Relaxed crystal structures

Ba2YAlSe5 (P-1), relaxed in r2SCAN+rVV10:
{"group": "P-1", "cell": {"a": 7.293, "b": 8.683, "c": 9.423, "alpha": 103.56, "beta": 102.87, "gamma": 107.47}, "sites": [["Ba", "2i", 0.6304, 0.9755, 0.2887], ["Ba", "2i", 0.6631, 0.4912, 0.2952], ["Y", "2i", 0.0023, 0.2703, 0.0021], ["Al", "2i", 0.1956, 0.1284, 0.3103], ["Se", "2i", 0.2886, 0.0928, 0.0749], ["Se", "2i", 0.296, 0.5891, 0.0547], ["Se", "2i", 0.0117, 0.3133, 0.3149], ["Se", "2i", 0.0185, 0.8502, 0.3122], ["Se", "2i", 0.508, 0.2582, 0.5057]]}

BaYAlSe4 (P21), relaxed in r2SCAN+rVV10:
{"group": "P2_1", "cell": {"a": 6.746, "b": 6.978, "c": 8.64, "beta": 107.87}, "sites": [["Ba", "2a", 0.7491, 0.26, 0.5614], ["Y", "2a", 0.7296, 0.2505, 0.0543], ["Al", "2a", 0.2734, 0.2793, 0.1765], ["Se", "2a", 0.0538, 0.3548, 0.9161], ["Se", "2a", 0.0792, 0.2894, 0.3611], ["Se", "2a", 0.4972, 1.0105, 0.2154], ["Se", "2a", 0.5302, 0.5259, 0.2279]]}

Ba2YAlSe5 (Cmc21), relaxed in r2SCAN+rVV10:
{"group": "Cmc2_1", "cell": {"a": 4.188, "b": 18.697, "c": 13.369}, "sites": [["Ba", "4a", 0, 0.1281, 0.178], ["Ba", "4a", 0, 0.1194, 0.8201], ["Y", "4a", 0, 0.7962, -0.0219], ["Al", "4a", 0, 0.4416, 0.0802], ["Se", "4a", 0, 0.3163, 0.1293], ["Se", "4a", 0, 0.297, 0.8375], ["Se", "4a", 0, 0.9577, -0.0186], ["Se", "4a", 0, 0.6498, -0.0027], ["Se", "4a", 0, 0.5017, 0.2331]]}

Ba2YInSe5 (P-1), relaxed in r2SCAN+rVV10:
{"group": "P-1", "cell": {"a": 7.413, "b": 8.696, "c": 9.472, "alpha": 103.22, "beta": 101.9, "gamma": 107.17}, "sites": [["Ba", "2i", 0.6247, 0.9752, 0.2783], ["Ba", "2i", 0.635, 0.4796, 0.2813], ["Y", "2i", 0.0019, 0.2705, 0.0007], ["In", "2i", 0.1833, 0.1275, 0.3249], ["Se", "2i", 0.2831, 0.0868, 0.0664], ["Se", "2i", 0.2919, 0.5889, 0.0567], ["Se", "2i", -0.006, 0.3274, 0.3096], ["Se", "2i", -0.009, 0.8246, 0.3108], ["Se", "2i", 0.5234, 0.2594, 0.5146]]}

Ba2YAlSe5 (P21/m), relaxed in r2SCAN+rVV10:
{"group": "P2_1/m", "cell": {"a": 9.801, "b": 4.208, "c": 13.355, "beta": 106.32}, "sites": [["Ba", "2e", 0.6825, 0.25, 0.4179], ["Ba", "2e", 0.7364, 0.25, 0.0612], ["Y", "2e", 0.7347, 0.75, 0.7582], ["Al", "2e", 0.0106, 0.25, 0.6999], ["Se", "2e", 0.942, 0.25, 0.8582], ["Se", "2e", 0.5854, 0.25, 0.6321], ["Se", "2e", 0.9143, 0.75, 0.6011], ["Se", "2e", 0.5804, 0.75, 0.8933], ["Se", "2e", 0.2549, 0.25, 0.7445]]}

Ba2YBSe5 (P-1), relaxed in r2SCAN+rVV10:
{"group": "P-1", "cell": {"a": 7.232, "b": 8.399, "c": 9.492, "alpha": 103.24, "beta": 105.21, "gamma": 106.51}, "sites": [["Ba", "2i", 0.6191, 0.972, 0.2791], ["Ba", "2i", 0.6458, 0.4784, 0.2793], ["Y", "2i", -0.0012, 0.2449, 0.0028], ["B", "2i", 0.1802, 0.1392, 0.3669], ["Se", "2i", 0.2996, 0.092, 0.0564], ["Se", "2i", 0.2871, 0.5807, 0.0541], ["Se", "2i", 0.0351, 0.3044, 0.3301], ["Se", "2i", 0.05, 0.8817, 0.3224], ["Se", "2i", 0.4741, 0.2495, 0.4926]]}

LiBaYSe3 (P21/m), relaxed in r2SCAN+rVV10:
{"group": "P2_1/m", "cell": {"a": 8.754, "b": 4.223, "c": 9.223, "beta": 105.07}, "sites": [["Ba", "2e", 0.6963, 0.75, 0.2448], ["Y", "2e", 0.1726, 0.75, 0.1579], ["Li", "2e", 0.4141, 0.25, 0.4082], ["Se", "2e", 0.9496, 0.25, 0.1642], ["Se", "2e", 0.3873, 0.25, 0.1308], ["Se", "2e", 0.2883, 0.75, 0.4746]]}

Ba2YAlSe5 (P21/m), relaxed in r2SCAN+rVV10:
{"group": "P2_1/m", "cell": {"a": 10.298, "b": 4.191, "c": 13.582, "beta": 113.5}, "sites": [["Ba", "2e", 0.7308, 0.25, 0.9867], ["Ba", "2e", 0.4126, 0.25, 0.6403], ["Y", "2e", 0.8267, 0.75, 0.7042], ["Al", "2e", 0.1361, 0.25, 0.7553], ["Se", "2e", -0.0089, 0.25, 0.8576], ["Se", "2e", 0.6926, 0.25, 0.5618], ["Se", "2e", 0.0755, 0.75, 0.6434], ["Se", "2e", 0.6338, 0.75, 0.794], ["Se", "2e", 0.3704, 0.25, 0.873]]}
